Relaxed structures: R-3m Bi2Se3(0001) on Immm CsS(101)

10 cells of Bi2Se3(0001) on 4 of CsS(101), with [10-10] along [010]; the film is strained by +2.1% and −1.0% in the plane and −0.4% along its normal. The learned potential PET-MAD placed the film on the substrate, for up to three pairs of terminations. DFT then relaxed up to 6 Å on each side of the interface, with the rest of the substrate held and the rest of the film rigid, and the same atoms of each slab alone.

The interface (60 Bi, 40 Cs, 40 S and 90 Se atoms), relaxed in r2SCAN+rVV10:
230
Lattice="4.2618 5.9651 0 -16.698 11.9301 0 0 0 64" pbc="T T F"
Cs -6.675 4.771 7.262
Cs -0.369 4.771 7.262
Cs -15.024 10.736 7.262
Cs -8.718 10.736 7.262
S 1.467 2.15 8.38
S -3.601 3.867 8.366
S 2.705 3.867 8.366
S -6.882 8.115 8.38
S -0.576 8.115 8.38
S -11.95 9.832 8.366
S -5.644 9.832 8.366
S -8.925 14.08 8.38
Cs -1.696 1.216 9.533
Cs -10.045 7.181 9.533
Cs -3.74 7.181 9.533
Cs -12.089 13.146 9.533
Cs -4.605 3.295 11.629
Cs 1.7 3.295 11.629
Cs -12.954 9.26 11.629
Cs -6.649 9.26 11.629
S -1.478 2.35 12.812
S -4.746 6.602 12.812
S 1.559 6.602 12.812
S -9.827 8.315 12.812
S -3.522 8.315 12.812
S -13.095 12.567 12.812
S -6.79 12.567 12.812
S -11.871 14.28 12.812
Cs -7.921 5.659 13.987
Cs -1.615 5.659 13.987
Cs -16.27 11.624 13.987
Cs -9.964 11.624 13.987
Cs -2.521 1.801 16.08
Cs -10.87 7.766 16.08
Cs -4.564 7.766 16.08
Cs -12.913 13.731 16.08
S 0.61 0.858 17.256
S -2.658 5.11 17.256
S 3.648 5.11 17.256
S -7.739 6.823 17.256
S -1.434 6.823 17.256
S -11.007 11.075 17.256
S -4.701 11.075 17.256
S -9.783 12.788 17.256
Cs -5.832 4.167 18.431
Cs 0.473 4.167 18.431
Cs -14.181 10.132 18.431
Cs -7.876 10.132 18.431
Cs -0.432 0.309 20.524
Cs -8.781 6.274 20.524
Cs -2.476 6.274 20.524
Cs -10.825 12.239 20.524
S -0.569 3.618 21.699
S -5.651 5.331 21.699
S 0.655 5.331 21.699
S -8.918 9.583 21.699
S -2.613 9.583 21.699
S -14 11.296 21.699
S -7.694 11.296 21.699
S -10.962 15.548 21.699
Cs -3.735 2.668 22.871
Cs -5.772 8.643 22.883
Cs -14.139 14.585 22.881
Cs -7.827 14.593 22.866
Cs -0.369 4.743 25.031
Cs -6.629 4.812 25.033
Cs -8.696 10.744 25.015
Cs -10.793 16.646 25.034
S -3.507 3.791 26.135
S -0.502 8.083 26.108
S -11.889 9.773 26.091
S -5.531 9.833 26.123
S -15.201 13.977 26.125
S -8.828 14.025 26.142
S -13.955 15.657 26.146
S -6.74 8.126 26.155
Cs 2.487 7.049 27.428
Cs -3.657 7.218 27.406
Cs -9.975 7.253 27.408
Cs -12.136 13.017 27.414
Se 2.793 4.699 30.424
Se -4.364 5.282 30.447
Se -0.557 7.079 30.396
Se -7.696 7.669 30.424
Se -3.898 9.467 30.429
Se -11.026 10.064 30.397
Se -14.377 12.454 30.428
Se -1.008 2.924 30.456
Se -7.238 11.85 30.463
Se -10.562 14.251 30.452
Bi -0.07 0.699 31.995
Bi -3.413 3.08 31.975
Bi 0.403 4.903 31.976
Bi -6.757 5.475 31.985
Bi -2.944 7.259 31.997
Bi -10.083 7.869 32.001
Bi -6.286 9.64 31.974
Bi -13.408 10.261 31.968
Bi -9.637 12.028 31.984
Bi -12.963 14.426 31.995
Se 1.337 2.673 33.888
Se -2.003 5.051 33.883
Se 1.802 6.848 33.881
Se -5.34 7.435 33.88
Se -1.544 9.225 33.885
Se -8.681 9.825 33.884
Se -4.889 11.614 33.882
Se -12.024 12.217 33.882
Se -8.223 14 33.886
Se -11.552 16.39 33.882
Bi -1.064 2.841 35.828
Bi 2.737 4.63 35.828
Bi -4.403 5.226 35.828
Bi -0.603 7.016 35.828
Bi -7.743 7.613 35.828
Bi -3.942 9.402 35.828
Bi -11.083 9.999 35.828
Bi -7.282 11.788 35.828
Bi -14.422 12.385 35.828
Bi -10.621 14.174 35.828
Se -0.113 0.638 37.377
Se -3.453 3.024 37.377
Se 0.348 4.814 37.377
Se -6.792 5.41 37.377
Se -2.992 7.2 37.377
Se -10.132 7.796 37.377
Se -6.331 9.586 37.377
Se -13.472 10.182 37.377
Se -9.671 11.972 37.377
Se -13.01 14.358 37.377
Se 1.341 2.675 40.123
Se -1.998 5.061 40.123
Se 1.803 6.85 40.123
Se -5.338 7.447 40.123
Se -1.537 9.236 40.123
Se -8.677 9.833 40.123
Se -4.877 11.622 40.123
Se -12.017 12.219 40.123
Se -8.216 14.008 40.123
Se -11.556 16.394 40.123
Bi -1.047 2.862 41.671
Bi 2.753 4.651 41.671
Bi -4.387 5.248 41.671
Bi -0.586 7.037 41.671
Bi -7.726 7.634 41.671
Bi -3.926 9.423 41.671
Bi -11.066 10.02 41.671
Bi -7.265 11.809 41.671
Bi -14.406 12.406 41.671
Bi -10.605 14.195 41.671
Se -0.095 0.661 43.598
Se -3.435 3.048 43.598
Se 0.366 4.837 43.598
Se -6.774 5.434 43.598
Se -2.974 7.223 43.598
Se -10.114 7.819 43.598
Se -6.313 9.609 43.598
Se -13.454 10.206 43.598
Se -9.653 11.995 43.598
Se -12.992 14.381 43.598
Bi 1.316 2.642 45.529
Bi -2.023 5.028 45.529
Bi 1.777 6.817 45.529
Bi -5.363 7.414 45.529
Bi -1.562 9.203 45.529
Bi -8.702 9.8 45.529
Bi -4.902 11.589 45.529
Bi -12.042 12.186 45.529
Bi -8.241 13.975 45.529
Bi -11.581 16.361 45.529
Se -1.073 2.825 47.078
Se 2.728 4.615 47.078
Se -4.412 5.212 47.078
Se -0.612 7.001 47.078
Se -7.752 7.598 47.078
Se -3.951 9.387 47.078
Se -11.091 9.983 47.078
Se -7.291 11.773 47.078
Se -14.431 12.369 47.078
Se -10.63 14.159 47.078
Se -0.079 0.686 49.824
Se -3.419 3.072 49.824
Se 0.382 4.862 49.824
Se -6.758 5.458 49.824
Se -2.958 7.248 49.824
Se -10.098 7.844 49.824
Se -6.297 9.634 49.824
Se -13.438 10.23 49.824
Se -9.637 12.02 49.824
Se -12.977 14.406 49.824
Bi 1.333 2.663 51.372
Bi -2.007 5.049 51.372
Bi 1.794 6.838 51.372
Bi -5.346 7.435 51.372
Bi -1.546 9.224 51.372
Bi -8.686 9.821 51.372
Bi -4.885 11.61 51.372
Bi -12.026 12.207 51.372
Bi -8.225 13.996 51.372
Bi -11.565 16.383 51.372
Se -1.064 2.832 53.28
Se 2.737 4.621 53.28
Se -4.403 5.218 53.28
Se -0.603 7.007 53.28
Se -7.743 7.604 53.28
Se -3.942 9.393 53.28
Se -11.083 9.99 53.28
Se -7.282 11.779 53.28
Se -14.422 12.376 53.28
Se -10.621 14.165 53.28
Bi -0.125 0.621 55.211
Bi -3.465 3.007 55.211
Bi 0.336 4.796 55.211
Bi -6.804 5.393 55.211
Bi -3.004 7.182 55.211
Bi -10.144 7.779 55.211
Bi -6.343 9.568 55.211
Bi -13.483 10.165 55.211
Bi -9.683 11.954 55.211
Bi -13.022 14.34 55.211
Se 1.287 2.592 56.739
Se -2.053 4.978 56.739
Se 1.748 6.768 56.739
Se -5.392 7.364 56.739
Se -1.592 9.154 56.739
Se -8.732 9.75 56.739
Se -4.931 11.54 56.739
Se -12.072 12.136 56.739
Se -8.271 13.926 56.739
Se -11.611 16.312 56.739

The strained slab of R-3m Bi2Se3(0001) alone (60 Bi and 90 Se atoms), relaxed in r2SCAN+rVV10:
150
Lattice="4.2618 5.9651 0 -16.698 11.9301 0 0 0 40.32" pbc="T T F"
Se -1.022 2.901 7.021
Se 2.777 4.69 7.02
Se -4.362 5.284 7.022
Se -0.56 7.076 7.021
Se -7.702 7.672 7.023
Se -3.901 9.461 7.021
Se -11.041 10.059 7.021
Se -7.241 11.848 7.02
Se -14.379 12.445 7.021
Se -10.58 14.233 7.02
Bi -0.077 0.696 8.548
Bi -3.416 3.081 8.549
Bi 0.385 4.873 8.549
Bi -6.755 5.467 8.548
Bi -2.954 7.257 8.548
Bi -10.098 7.854 8.548
Bi -6.294 9.645 8.548
Bi -13.436 10.24 8.548
Bi -9.633 12.03 8.549
Bi -12.974 14.417 8.547
Se 1.328 2.656 10.478
Se -2.012 5.042 10.479
Se 1.789 6.832 10.48
Se -5.351 7.429 10.478
Se -1.55 9.219 10.48
Se -8.691 9.815 10.479
Se -4.89 11.604 10.478
Se -12.032 12.2 10.478
Se -8.23 13.99 10.48
Se -11.569 16.376 10.479
Bi -1.076 2.825 12.389
Bi 2.725 4.614 12.389
Bi -4.415 5.211 12.389
Bi -0.615 7 12.389
Bi -7.755 7.597 12.389
Bi -3.954 9.386 12.389
Bi -11.095 9.983 12.389
Bi -7.294 11.773 12.389
Bi -14.434 12.369 12.389
Bi -10.634 14.159 12.389
Se -0.125 0.623 13.938
Se -3.465 3.009 13.938
Se 0.336 4.798 13.938
Se -6.805 5.395 13.938
Se -3.004 7.184 13.938
Se -10.144 7.781 13.938
Se -6.343 9.57 13.938
Se -13.484 10.167 13.938
Se -9.683 11.956 13.938
Se -13.023 14.342 13.938
Se 1.329 2.659 16.684
Se -2.01 5.045 16.684
Se 1.79 6.834 16.684
Se -5.35 7.431 16.684
Se -1.549 9.221 16.684
Se -8.69 9.817 16.684
Se -4.889 11.607 16.684
Se -12.029 12.203 16.684
Se -8.229 13.993 16.684
Se -11.568 16.379 16.684
Bi -1.06 2.846 18.232
Bi 2.741 4.636 18.232
Bi -4.399 5.232 18.232
Bi -0.598 7.022 18.232
Bi -7.739 7.618 18.232
Bi -3.938 9.408 18.232
Bi -11.078 10.004 18.232
Bi -7.278 11.794 18.232
Bi -14.418 12.39 18.232
Bi -10.617 14.18 18.232
Se -0.107 0.646 20.159
Se -3.447 3.032 20.159
Se 0.354 4.821 20.159
Se -6.787 5.418 20.159
Se -2.986 7.207 20.159
Se -10.126 7.804 20.159
Se -6.325 9.593 20.159
Se -13.466 10.19 20.159
Se -9.665 11.979 20.159
Se -13.005 14.366 20.159
Bi 1.304 2.626 22.09
Bi -2.035 5.012 22.09
Bi 1.765 6.802 22.09
Bi -5.375 7.398 22.09
Bi -1.574 9.188 22.09
Bi -8.715 9.784 22.09
Bi -4.914 11.574 22.09
Bi -12.054 12.17 22.09
Bi -8.254 13.96 22.09
Bi -11.593 16.346 22.09
Se -1.085 2.81 23.638
Se 2.716 4.599 23.638
Se -4.425 5.196 23.638
Se -0.624 6.985 23.638
Se -7.764 7.582 23.638
Se -3.963 9.371 23.638
Se -11.104 9.968 23.638
Se -7.303 11.757 23.638
Se -14.443 12.354 23.638
Se -10.643 14.143 23.638
Se -0.091 0.671 26.385
Se -3.431 3.057 26.385
Se 0.37 4.846 26.385
Se -6.771 5.443 26.385
Se -2.97 7.232 26.385
Se -10.11 7.829 26.385
Se -6.31 9.618 26.385
Se -13.45 10.215 26.385
Se -9.649 12.004 26.385
Se -12.989 14.39 26.385
Bi 1.321 2.647 27.933
Bi -2.019 5.033 27.933
Bi 1.782 6.823 27.933
Bi -5.359 7.419 27.933
Bi -1.558 9.209 27.933
Bi -8.698 9.805 27.933
Bi -4.897 11.595 27.933
Bi -12.038 12.191 27.933
Bi -8.237 13.981 27.933
Bi -11.577 16.367 27.933
Se -1.076 2.816 29.841
Se 2.725 4.606 29.841
Se -4.416 5.202 29.841
Se -0.615 6.992 29.841
Se -7.755 7.588 29.841
Se -3.954 9.378 29.841
Se -11.095 9.974 29.841
Se -7.294 11.764 29.841
Se -14.434 12.36 29.841
Se -10.634 14.15 29.841
Bi -0.137 0.605 31.772
Bi -3.477 2.991 31.772
Bi 0.324 4.781 31.772
Bi -6.816 5.377 31.772
Bi -3.016 7.167 31.772
Bi -10.156 7.763 31.772
Bi -6.355 9.553 31.772
Bi -13.496 10.149 31.772
Bi -9.695 11.939 31.772
Bi -13.035 14.325 31.772
Se 1.275 2.577 33.3
Se -2.065 4.963 33.3
Se 1.736 6.752 33.3
Se -5.405 7.349 33.3
Se -1.604 9.138 33.3
Se -8.744 9.735 33.3
Se -4.944 11.524 33.3
Se -12.084 12.121 33.3
Se -8.283 13.91 33.3
Se -11.623 16.296 33.3
